Relaxed structures from a DFT study of an N vacancy near the interface of SiO2 on GaN(1-100)

They can include metastable forms and reference structures, such as a clean host or a free molecule. Learned potentials proposed many of the starting structures, and made any amorphous part.

A reaction's end (Ga80H6N79O70Si35, charge +1), relaxed in r2SCAN:
270
Lattice="12.7344 0 0 0 10.3688 0 -0.7418 0.9081 25.2844" pbc="T T T"
N 10.865 4.673 0.406
Ga 10.895 2.702 0.576
N 1.374 4.723 0.642
N 4.54 4.838 0.557
Ga 10.915 7.902 0.615
Ga 1.379 8.016 0.636
N 10.845 9.859 0.619
N 1.466 10.002 0.594
Ga 1.392 2.768 0.65
N 7.676 4.595 0.672
Ga 7.733 8.005 0.657
Ga 4.58 2.878 0.761
Ga 4.539 8.061 0.798
N 4.614 10.01 0.805
Ga 7.724 2.685 0.916
N 7.692 9.979 0.87
Ga 12.462 5.397 1.447
Ga 12.512 0.212 1.471
Ga 9.309 5.343 1.521
N 12.505 2.161 1.55
Ga 6.139 5.418 1.608
Ga 2.951 5.459 1.56
N 9.327 7.29 1.604
N 12.52 7.347 1.577
Ga 9.341 0.189 1.696
Ga 2.984 0.272 1.677
N 9.394 2.133 1.703
N 2.974 2.221 1.654
N 2.917 7.399 1.669
N 6.153 7.362 1.655
Ga 6.144 0.257 1.809
N 6.099 2.195 1.797
N 12.499 4.762 3.327
Ga 12.508 2.8 3.387
N 2.97 4.792 3.405
N 9.338 4.753 3.393
Ga 9.344 7.95 3.436
Ga 12.518 7.985 3.404
N 12.525 9.949 3.353
Ga 2.965 2.838 3.473
Ga 9.368 2.802 3.494
N 6.143 4.788 3.455
Ga 2.942 8.007 3.489
Ga 6.16 7.985 3.492
N 9.348 9.908 3.501
N 2.969 9.965 3.483
Ga 6.145 2.839 3.571
N 6.15 9.934 3.584
Ga 1.352 0.23 4.343
Ga 1.349 5.409 4.305
Ga 10.938 5.398 4.314
Ga 4.545 0.233 4.433
Ga 7.769 0.211 4.426
Ga 10.96 0.203 4.351
N 1.356 2.185 4.353
N 4.538 2.186 4.431
N 7.769 2.17 4.422
N 10.959 2.159 4.386
Ga 4.547 5.427 4.367
Ga 7.759 5.404 4.355
N 7.758 7.348 4.398
N 10.946 7.346 4.368
N 1.35 7.36 4.388
N 4.546 7.372 4.403
Ga 1.369 2.818 6.185
Ga 4.563 2.826 6.242
Ga 7.77 2.814 6.24
Ga 10.944 2.811 6.206
N 1.372 4.773 6.163
N 4.573 4.779 6.209
N 7.764 4.767 6.202
N 10.938 4.766 6.172
Ga 1.376 8 6.215
Ga 4.563 8.003 6.237
Ga 7.762 7.993 6.229
Ga 10.953 7.99 6.201
N 10.953 9.944 6.201
N 1.375 9.955 6.19
N 7.764 9.944 6.255
N 4.559 9.952 6.256
N -0.209 2.174 7.129
N 2.958 2.178 7.117
N 6.17 2.179 7.147
Ga 2.965 5.416 7.093
Ga 6.175 5.411 7.124
Ga 9.358 5.403 7.116
Ga 12.522 5.407 7.103
N 9.366 7.355 7.137
Ga -0.201 10.589 7.12
Ga 2.957 10.595 7.128
Ga 6.162 10.592 7.143
Ga 9.367 10.589 7.129
N 9.361 2.174 7.16
N -0.198 7.358 7.164
N 2.965 7.368 7.161
N 6.16 7.362 7.157
Ga -0.211 2.818 8.947
Ga 2.981 2.82 8.931
N 2.985 4.776 8.929
Ga 6.183 2.826 8.97
Ga 9.352 2.815 8.992
N -0.209 4.775 8.958
N 6.194 4.78 8.973
N 9.361 4.764 8.966
Ga -0.174 8 8.997
Ga 2.988 8.015 9
Ga 6.166 8.001 8.991
Ga 9.375 8.005 8.957
N -0.195 9.948 8.961
N 2.974 9.959 8.967
N 6.165 9.951 8.978
N 9.362 9.958 8.973
N 1.386 2.16 9.832
N 4.58 2.175 9.847
Ga 1.401 5.438 9.831
Ga 4.579 5.426 9.843
N 7.757 2.195 9.943
N 10.948 2.183 9.921
Ga 7.789 5.391 9.916
Ga 10.934 5.403 9.895
N 7.79 7.346 9.87
N 10.96 7.354 9.912
Ga 1.392 10.566 9.891
Ga 4.566 10.586 9.883
Ga 7.755 10.607 9.868
Ga 10.958 10.591 9.871
N 1.423 7.381 9.985
N 4.566 7.377 9.955
Ga 4.573 2.835 11.641
Ga 1.414 2.86 11.598
Ga 10.96 2.845 11.743
N 1.418 4.824 11.65
N 4.589 4.796 11.654
Ga 7.816 8.013 11.654
Ga 11.039 7.971 11.739
N 1.386 9.91 11.735
N 10.975 9.93 11.705
N 4.546 9.956 11.712
N 7.753 9.958 11.686
Ga 7.737 2.822 11.797
N 7.822 4.769 11.791
N 10.917 4.799 11.766
Ga 4.587 8.021 11.806
Ga 1.361 7.964 11.891
N 2.97 2.216 12.511
N 9.37 2.133 12.632
N -0.138 2.167 12.59
Ga -0.168 5.431 12.585
Ga 3.018 5.429 12.62
Ga 6.17 5.364 12.631
N 6.271 7.324 12.602
Ga -0.187 10.576 12.609
Ga 9.353 10.566 12.585
N 6.113 2.134 12.705
N 9.414 7.408 12.7
Ga 6.146 10.54 12.653
Ga 2.974 10.595 12.702
Ga 9.369 5.417 12.82
N 3.089 7.396 13.057
H 9.399 2.406 13.617
Si 2.931 2.885 14.144
O -0.147 4.436 14.144
O 2.947 4.474 14.129
Si 0.068 2.844 14.2
O 6.035 4.409 14.172
Si 6.347 7.954 14.246
O 6.091 9.531 14.181
O -0.267 9.605 14.213
O 9.295 9.758 14.209
H 2.862 10.255 14.181
Si 5.792 2.836 14.313
Si 9.229 8.16 14.287
H 0.169 7.178 14.504
O 9.437 5.105 14.629
O 1.524 2.373 14.768
O 4.303 2.36 14.808
O 5.152 7.072 14.916
Si 3.589 7.542 14.854
O 7.818 7.615 14.886
O 11.687 2.019 15.034
H 0.38 7.017 15.221
O 10.575 7.787 15.17
Si 11.893 8.668 15.302
O 6.726 2.147 15.4
O 2.607 6.569 15.706
O 3.714 8.919 15.75
Si 9.333 4.739 16.197
Si 11.391 2.368 16.584
O 10.369 3.574 16.599
O 7.901 4.114 16.584
O -0.239 8.721 16.74
Si 7.285 2.65 16.829
O 8.253 1.402 17.119
O 10.812 1.059 17.337
O 0.034 2.84 17.272
O 9.638 5.909 17.28
Si 2.467 6.405 17.332
Si 3.661 9.117 17.382
O 2.403 10.137 17.551
O 0.878 6.545 17.678
O 3.063 5.038 17.924
O 6.267 2.852 18.044
O 3.269 7.65 17.962
Si 9.393 0.957 18.134
Si -0.048 7.804 18.102
O 4.926 9.556 18.316
O 9.221 9.812 18.606
O 11.278 7.36 18.65
Si 9.949 6.45 18.772
Si 0.301 2.602 18.851
Si 1.548 10.15 18.928
O 0.611 1.046 19.063
O 0.665 8.804 19.111
O 4.008 2.876 19.174
Si 2.963 4.088 19.248
O 1.481 3.527 19.339
O 8.72 7.37 19.25
O 9.319 2.005 19.364
Si 5.571 2.598 19.47
O 11.735 3 19.688
Si 8.59 8.883 19.778
Si 5.577 9.868 19.817
O 5.791 1.086 19.931
O 10.268 5.407 19.969
O 7.026 9.181 19.957
O 2.636 10.097 20.087
Si 10.502 2.294 20.437
O 3.189 4.848 20.633
O 6.143 3.535 20.663
O 3.228 7.399 20.708
O 11.005 0.858 20.943
Si 3.148 8.964 21.115
O 9.462 9.099 21.134
O 4.727 9.384 21.131
O 8.067 5.239 21.239
O 5.471 6.023 21.158
Si 9.647 4.928 21.395
Si 3.858 6.086 21.382
O 9.93 3.334 21.526
Si 6.534 4.843 21.525
O 12.051 8.89 21.811
Si 10.745 9.865 21.779
O 2.028 8.964 22.258
O 10.312 5.636 22.724
Si 0.546 9.179 22.856
O 3.452 5.967 22.962
O 6.452 4.687 23.145
O 0.312 10.779 23.136
O 10.516 10.392 23.281
O 2.633 0.86 23.808
O 8.21 11.035 23.791
O 8.225 6.493 23.882
O 5.429 11.08 23.866
Si 9.83 6.399 24.088
O 5.604 6.875 24.14
Si 1.097 1.24 24.248
Si 6.819 5.832 24.227
O 0.469 8.328 24.218
Si 9.744 1.012 24.26
O 10.105 2.573 24.346
O 0.777 2.803 24.339
Si 4.004 6.671 24.305
O 10.362 7.878 24.328
H 7.097 8.713 24.437
Si 6.865 1.176 24.513
Si 4.026 1.295 24.475
O 4.055 2.891 24.507
O 3.445 8.148 24.502
O 6.984 2.751 24.622
H 0.658 5.986 24.966

A reaction's end (Ga80H6N79O70Si35, charge +1), relaxed in r2SCAN:
270
Lattice="12.7344 0 0 0 10.3688 0 -0.7418 0.9081 25.2844" pbc="T T T"
N 10.871 4.684 0.424
Ga 10.89 2.709 0.579
N 4.554 4.829 0.613
Ga 10.918 7.916 0.627
Ga 1.379 8.029 0.6
N 10.84 9.869 0.622
N 1.452 10.018 0.586
Ga 1.389 2.782 0.664
N 7.691 4.598 0.692
N 1.378 4.735 0.656
Ga 7.726 8.002 0.667
Ga 4.579 2.873 0.784
Ga 4.535 8.051 0.782
N 4.608 10.004 0.808
Ga 7.719 2.686 0.931
N 7.685 9.97 0.883
Ga 12.506 0.224 1.471
Ga 9.317 5.35 1.537
Ga 12.465 5.41 1.458
N 12.499 2.174 1.56
Ga 6.15 5.417 1.636
Ga 2.951 5.469 1.577
N 9.327 7.297 1.609
N 12.531 7.361 1.573
Ga 9.335 0.195 1.698
Ga 2.973 0.273 1.672
N 9.392 2.14 1.714
N 2.967 2.223 1.667
N 2.909 7.41 1.661
N 6.146 7.36 1.661
Ga 6.136 0.255 1.814
N 6.097 2.194 1.818
N 12.491 4.776 3.34
Ga 12.498 2.814 3.395
N 2.957 4.802 3.424
N 9.332 4.764 3.412
Ga 9.336 7.962 3.439
Ga 12.516 7.999 3.401
N 12.514 9.963 3.357
Ga 2.954 2.847 3.483
Ga 9.36 2.812 3.504
N 6.138 4.794 3.483
Ga 2.93 8.018 3.481
Ga 6.147 7.992 3.492
N 9.339 9.919 3.507
N 2.955 9.975 3.484
Ga 6.136 2.845 3.588
N 6.137 9.941 3.591
Ga 1.339 0.245 4.344
Ga 1.338 5.423 4.32
Ga 10.932 5.412 4.328
Ga 4.53 0.244 4.433
Ga 7.758 0.223 4.428
Ga 10.95 0.217 4.355
N 1.344 2.2 4.367
N 4.524 2.198 4.445
N 7.762 2.181 4.436
N 10.95 2.173 4.4
Ga 4.533 5.437 4.384
Ga 7.753 5.415 4.374
N 1.342 7.374 4.391
N 4.532 7.381 4.402
N 7.747 7.359 4.398
N 10.942 7.361 4.368
Ga 1.351 2.835 6.197
Ga 10.93 2.829 6.218
N 1.35 4.79 6.184
N 4.546 4.795 6.233
N 7.749 4.784 6.226
N 10.925 4.784 6.191
Ga 1.36 8.018 6.214
Ga 4.545 8.018 6.231
Ga 7.741 8.01 6.223
Ga 10.939 8.008 6.199
N 1.356 9.974 6.194
N 10.937 9.961 6.206
Ga 4.543 2.842 6.254
Ga 7.755 2.831 6.253
N 4.539 9.968 6.256
N 7.746 9.961 6.258
N 2.938 2.2 7.135
N 12.508 2.194 7.149
Ga 2.937 5.431 7.121
Ga 6.153 5.429 7.137
Ga 9.345 5.42 7.136
Ga 12.505 5.428 7.126
N 9.345 7.371 7.122
Ga 2.939 10.616 7.127
Ga 6.141 10.61 7.14
Ga 9.349 10.61 7.129
Ga 12.515 10.607 7.126
N 6.152 2.198 7.156
N 9.347 2.196 7.176
N 2.949 7.383 7.156
N 6.14 7.38 7.155
N 12.523 7.379 7.17
Ga 2.955 2.846 8.949
Ga 9.337 8.026 8.929
Ga -0.234 2.848 8.963
Ga 6.158 2.848 8.976
Ga 9.331 2.843 9.006
N -0.235 4.802 8.988
N 2.936 4.8 8.974
N 6.16 4.802 8.991
N 9.346 4.79 8.997
Ga -0.193 8.02 9.002
Ga 2.973 8.034 8.982
Ga 6.139 8.025 8.985
N -0.219 9.971 8.972
N 2.949 9.981 8.963
N 6.138 9.974 8.972
N 9.339 9.981 8.972
N 1.36 2.199 9.855
N 4.557 2.197 9.858
N 7.734 2.22 9.948
N 10.927 2.219 9.942
Ga 4.543 5.449 9.862
Ga 7.761 5.418 9.922
Ga 10.921 5.414 9.946
Ga 1.349 5.45 9.904
N 7.76 7.372 9.859
N 10.916 7.367 9.874
Ga 1.371 10.607 9.884
Ga 4.541 10.608 9.88
Ga 7.727 10.634 9.86
Ga 10.931 10.636 9.866
N 1.423 7.395 9.977
N 4.539 7.4 9.954
Ga 1.37 2.84 11.644
Ga 7.77 8.046 11.642
Ga 10.88 8.076 11.636
Ga 4.552 2.862 11.651
N 4.536 4.822 11.678
N 1.396 9.96 11.715
N 4.52 9.973 11.705
N 7.711 9.988 11.671
N 10.91 9.988 11.696
Ga 10.941 2.814 11.789
Ga 7.709 2.855 11.799
N 1.311 4.848 11.757
N 7.785 4.801 11.795
N 10.906 4.798 11.835
Ga 4.562 8.04 11.805
Ga 1.484 8.062 11.827
H -0.207 7.608 12.025
N 2.957 2.242 12.524
N -0.156 2.06 12.627
Ga 6.132 5.398 12.636
N 6.229 7.353 12.586
Ga 6.117 10.57 12.649
Ga 9.294 10.607 12.594
N 6.092 2.165 12.712
N 9.327 2.166 12.655
Ga 2.966 5.416 12.669
N 9.37 7.441 12.682
Ga -0.216 10.438 12.659
Ga 2.965 10.63 12.703
Ga 9.326 5.444 12.836
Ga -0.245 5.159 12.865
N 3.02 7.381 13.074
H 9.339 2.438 13.642
H 12.232 6.643 13.811
O -0.216 9.121 14.025
Si 2.914 2.862 14.176
O 5.989 4.448 14.174
O 2.829 4.45 14.174
Si 6.298 7.987 14.232
O 6.038 9.562 14.172
O 9.179 9.798 14.194
H 2.849 10.261 14.167
Si 0.068 2.574 14.289
Si 5.786 2.872 14.322
Si 9.162 8.206 14.291
O -0.259 4.138 14.354
O 9.429 5.106 14.623
O 1.568 2.216 14.806
O 4.307 2.38 14.82
Si 11.989 7.85 14.819
O 5.121 7.088 14.891
Si 3.549 7.516 14.896
O 7.754 7.627 14.863
O 11.773 1.616 15.087
O 10.429 7.761 15.178
O 6.743 2.219 15.407
O 3.652 8.95 15.681
O 2.746 6.507 15.871
O 0.02 7.269 16.064
Si 9.396 4.654 16.173
O 10.302 3.325 16.327
Si 11.328 2.135 16.563
O 7.929 4.164 16.626
Si 7.269 2.716 16.855
O 8.18 1.444 17.189
O -0.082 2.696 17.281
O 9.865 5.713 17.308
Si 3.889 9.192 17.292
O 10.716 0.909 17.399
Si 2.782 6.438 17.521
Si 0.086 7.592 17.66
O 0.375 9.184 17.671
O 2.78 10.317 17.655
O 6.229 2.951 18.049
O 3.653 7.728 17.959
O 5.281 9.651 17.998
O 3.443 5.1 18.133
O 1.288 6.618 18.128
Si 9.313 1.002 18.211
O 11.481 7.32 18.482
Si 1.447 10.034 18.529
Si 10.134 6.453 18.725
Si 0.391 2.539 18.82
O 8.992 9.938 18.796
O 1.594 3.541 19.034
O 0.835 1.02 19.096
O 8.883 7.398 19.126
O 9.416 2.187 19.311
Si 3.081 4.022 19.31
O 4.088 2.767 19.354
Si 5.682 2.54 19.508
Si 5.629 9.835 19.606
O 1.846 9.044 19.709
O 6.04 1.009 19.836
O 11.929 2.932 19.809
Si 8.529 8.807 19.836
O 10.414 5.502 20.014
O 6.917 8.934 20.045
Si 10.578 2.326 20.438
O 4.318 9.551 20.536
O 6.313 3.407 20.728
O 3.119 4.657 20.785
O 10.887 0.821 20.905
O 3.29 7.215 20.871
Si 2.923 8.767 20.859
O 8.139 5.256 21.198
O 5.462 5.826 21.205
O 9.424 8.999 21.193
Si 9.729 4.974 21.389
O 10.033 3.383 21.525
Si 6.641 4.76 21.547
Si 3.862 5.875 21.505
O 12.059 8.928 21.775
Si 10.703 9.838 21.774
O 2.066 9.11 22.173
O 10.335 5.664 22.754
Si 0.574 9.25 22.795
O 3.464 5.792 23.084
O 0.3 10.84 23.107
O 6.617 4.657 23.171
O 10.507 10.392 23.275
O 2.618 0.887 23.824
O 8.2 11.029 23.799
O 8.248 6.561 23.925
O 5.418 11.069 23.868
Si 9.853 6.426 24.11
O 5.611 6.824 24.128
Si 1.081 1.272 24.242
Si 6.865 5.835 24.243
O 0.527 8.392 24.159
Si 9.736 1.013 24.258
O 0.766 2.835 24.347
Si 4.017 6.618 24.349
O 10.414 7.893 24.349
O 10.09 2.576 24.351
H 7.054 8.712 24.445
Si 6.853 1.161 24.524
Si 4.019 1.297 24.481
O 4.069 2.893 24.527
O 3.45 8.096 24.502
O 6.963 2.732 24.651
H 0.666 5.99 24.976

A reaction's end (Ga80H6N79O70Si35, charge +1), relaxed in HSE06:
270
Lattice="12.7344 0 0 0 10.3688 0 -0.7418 0.9081 25.2844" pbc="T T T"
N 10.864 4.668 0.416
Ga 10.892 2.696 0.583
N 4.54 4.83 0.567
Ga 10.913 7.898 0.625
Ga 1.377 8.015 0.636
N 10.843 9.855 0.627
N 1.463 10.001 0.602
Ga 1.39 2.765 0.659
N 7.677 4.591 0.681
N 1.373 4.719 0.651
Ga 7.729 8.002 0.668
Ga 4.578 2.87 0.769
Ga 4.537 8.052 0.801
N 4.611 10.003 0.812
Ga 7.721 2.678 0.916
N 7.688 9.975 0.879
Ga 12.51 0.209 1.477
Ga 9.309 5.339 1.526
Ga 12.462 5.394 1.453
N 12.502 2.159 1.556
Ga 6.139 5.413 1.612
Ga 2.95 5.455 1.564
N 9.325 7.286 1.609
N 12.521 7.345 1.581
Ga 9.338 0.186 1.699
Ga 2.982 0.268 1.68
N 9.39 2.131 1.707
N 2.972 2.217 1.66
N 2.914 7.396 1.671
N 6.149 7.356 1.661
Ga 6.14 0.254 1.812
N 6.098 2.192 1.801
N 12.498 4.759 3.332
Ga 12.507 2.797 3.392
N 2.969 4.789 3.409
N 9.337 4.75 3.397
Ga 9.343 7.947 3.44
Ga 12.518 7.982 3.407
N 12.524 9.947 3.358
Ga 2.964 2.834 3.477
Ga 9.365 2.798 3.497
N 6.143 4.785 3.458
Ga 2.941 8.004 3.49
Ga 6.157 7.981 3.496
N 9.347 9.906 3.504
N 2.967 9.962 3.486
Ga 6.144 2.835 3.574
N 6.148 9.931 3.586
Ga 1.351 0.227 4.345
Ga 1.349 5.406 4.308
Ga 10.937 5.395 4.316
Ga 4.543 0.229 4.435
Ga 7.767 0.208 4.427
Ga 10.958 0.2 4.354
N 1.355 2.183 4.356
N 4.537 2.183 4.433
N 7.767 2.167 4.424
N 10.956 2.157 4.388
Ga 4.546 5.423 4.369
Ga 7.758 5.401 4.357
N 7.757 7.345 4.399
N 10.945 7.344 4.369
N 1.349 7.357 4.389
N 4.544 7.368 4.404
Ga 1.369 2.815 6.187
Ga 4.562 2.822 6.243
Ga 7.769 2.811 6.241
Ga 10.943 2.808 6.207
N 1.371 4.771 6.165
N 4.572 4.776 6.21
N 7.764 4.765 6.204
N 10.938 4.763 6.174
Ga 1.376 7.997 6.215
Ga 4.562 7.999 6.237
Ga 7.761 7.99 6.229
Ga 10.952 7.987 6.201
N 10.952 9.942 6.202
N 1.375 9.953 6.191
N 4.558 9.95 6.256
N 7.763 9.942 6.255
N -0.21 2.172 7.128
N 2.958 2.176 7.118
N 6.169 2.177 7.147
Ga 2.965 5.413 7.093
Ga 6.174 5.408 7.123
Ga 9.357 5.4 7.116
Ga 12.522 5.404 7.103
N 9.365 7.353 7.135
Ga -0.201 10.586 7.119
Ga 2.957 10.592 7.128
Ga 6.161 10.588 7.142
Ga 9.366 10.586 7.128
N 9.36 2.172 7.16
N -0.199 7.356 7.162
N 2.965 7.365 7.16
N 6.159 7.36 7.156
Ga -0.21 2.816 8.945
Ga 2.981 2.817 8.931
N 2.985 4.773 8.928
Ga 6.182 2.824 8.968
Ga 9.352 2.813 8.99
N -0.209 4.774 8.957
N 6.193 4.777 8.973
N 9.361 4.763 8.966
Ga -0.174 7.997 8.995
Ga 2.988 8.012 8.998
Ga 6.166 7.998 8.988
Ga 9.374 8.002 8.954
N -0.194 9.946 8.96
N 6.165 9.949 8.975
N 2.974 9.956 8.966
N 9.362 9.956 8.971
N 1.385 2.159 9.83
N 4.581 2.173 9.847
Ga 1.401 5.435 9.829
Ga 4.579 5.423 9.841
N 7.757 2.193 9.94
N 10.949 2.182 9.916
Ga 7.789 5.388 9.914
Ga 10.935 5.401 9.892
N 7.79 7.344 9.867
N 10.96 7.353 9.907
Ga 1.393 10.563 9.888
Ga 4.566 10.584 9.88
Ga 7.755 10.605 9.863
Ga 10.959 10.59 9.866
N 1.424 7.379 9.982
N 4.566 7.375 9.952
Ga 4.575 2.834 11.642
Ga 1.414 2.858 11.596
N 1.42 4.822 11.646
Ga 7.814 8.013 11.649
Ga 10.96 2.843 11.738
N 4.59 4.794 11.65
Ga 11.033 7.974 11.728
N 1.386 9.907 11.731
N 10.977 9.93 11.698
N 4.548 9.953 11.707
N 7.753 9.957 11.679
Ga 7.738 2.821 11.793
N 7.823 4.767 11.788
N 10.917 4.798 11.763
Ga 4.59 8.018 11.802
Ga 1.368 7.962 11.884
N 2.97 2.213 12.505
N 9.37 2.13 12.622
N -0.139 2.165 12.587
Ga -0.166 5.42 12.577
Ga 3.02 5.423 12.615
Ga 6.17 5.361 12.626
N 6.271 7.321 12.595
Ga 6.147 10.538 12.646
Ga -0.186 10.574 12.604
Ga 9.354 10.563 12.574
N 6.115 2.132 12.706
N 9.413 7.409 12.688
Ga 2.975 10.592 12.693
Ga 9.37 5.42 12.814
N 3.092 7.392 13.049
H 9.4 2.397 13.606
Si 2.93 2.879 14.136
O -0.14 4.433 14.134
O 2.943 4.464 14.12
Si 0.071 2.844 14.195
O 6.025 4.403 14.162
Si 6.349 7.955 14.236
O 6.094 9.527 14.169
O -0.273 9.601 14.204
O 9.299 9.754 14.195
H 2.865 10.249 14.177
Si 5.787 2.835 14.311
Si 9.229 8.159 14.273
H 0.171 7.193 14.489
O 9.436 5.127 14.626
O 1.524 2.369 14.759
O 4.299 2.355 14.798
Si 3.596 7.54 14.844
O 5.157 7.075 14.905
O 7.819 7.621 14.873
O 11.692 2.03 15.036
H 0.36 7.024 15.214
O 10.574 7.787 15.151
Si 11.888 8.664 15.29
O 6.708 2.16 15.417
O 2.622 6.564 15.697
O 3.717 8.914 15.743
Si 9.329 4.757 16.189
Si 11.384 2.387 16.58
O 10.362 3.589 16.58
O 7.896 4.136 16.564
O -0.256 8.718 16.728
Si 7.277 2.679 16.833
O 8.246 1.438 17.134
O 10.8 1.081 17.328
O 0.018 2.86 17.278
O 9.63 5.912 17.287
Si 2.477 6.405 17.321
Si 3.669 9.111 17.373
O 2.412 10.128 17.539
O 0.888 6.553 17.652
O 3.062 5.042 17.924
O 3.28 7.645 17.953
Si 9.39 0.982 18.136
O 6.277 2.903 18.056
Si -0.045 7.801 18.084
O 4.931 9.553 18.305
O 11.293 7.341 18.641
O 9.207 9.839 18.602
Si 0.306 2.6 18.847
Si 9.951 6.457 18.772
Si 1.548 10.145 18.909
O 0.613 1.042 19.031
O 0.663 8.804 19.088
O 4.027 2.905 19.193
O 8.735 7.394 19.244
O 1.498 3.508 19.329
Si 2.965 4.099 19.25
O 9.34 2.021 19.37
Si 5.586 2.615 19.476
O 11.758 3.003 19.707
Si 8.592 8.904 19.773
Si 5.58 9.877 19.801
O 5.803 1.093 19.895
O 10.261 5.422 19.976
O 7.026 9.186 19.953
O 2.628 10.09 20.072
Si 10.517 2.308 20.447
O 3.159 4.871 20.632
O 6.162 3.52 20.688
O 3.248 7.411 20.736
O 11.01 0.877 20.962
Si 3.151 8.979 21.114
O 9.467 9.124 21.124
O 4.724 9.415 21.114
O 8.067 5.244 21.245
O 5.464 5.997 21.169
Si 9.647 4.94 21.4
Si 3.854 6.083 21.396
O 9.94 3.35 21.527
Si 6.541 4.836 21.54
O 12.052 8.906 21.814
Si 10.746 9.879 21.784
O 2.03 8.991 22.253
O 10.305 5.641 22.733
Si 0.549 9.192 22.857
O 3.455 5.953 22.975
O 0.307 10.785 23.147
O 6.472 4.688 23.158
O 10.505 10.39 23.287
O 2.627 0.862 23.823
O 8.204 11.026 23.807
O 8.227 6.5 23.903
O 5.422 11.072 23.88
Si 9.831 6.397 24.101
Si 6.824 5.834 24.239
O 5.603 6.864 24.152
O 0.478 8.338 24.214
Si 9.736 1.006 24.271
Si 1.093 1.241 24.259
Si 4.005 6.657 24.316
O 10.369 7.869 24.346
O 10.095 2.563 24.359
O 0.774 2.801 24.35
H 7.082 8.712 24.442
Si 6.858 1.165 24.523
Si 4.022 1.289 24.486
O 4.053 2.881 24.518
O 3.446 8.13 24.513
O 6.973 2.739 24.628
H 0.656 5.978 24.975
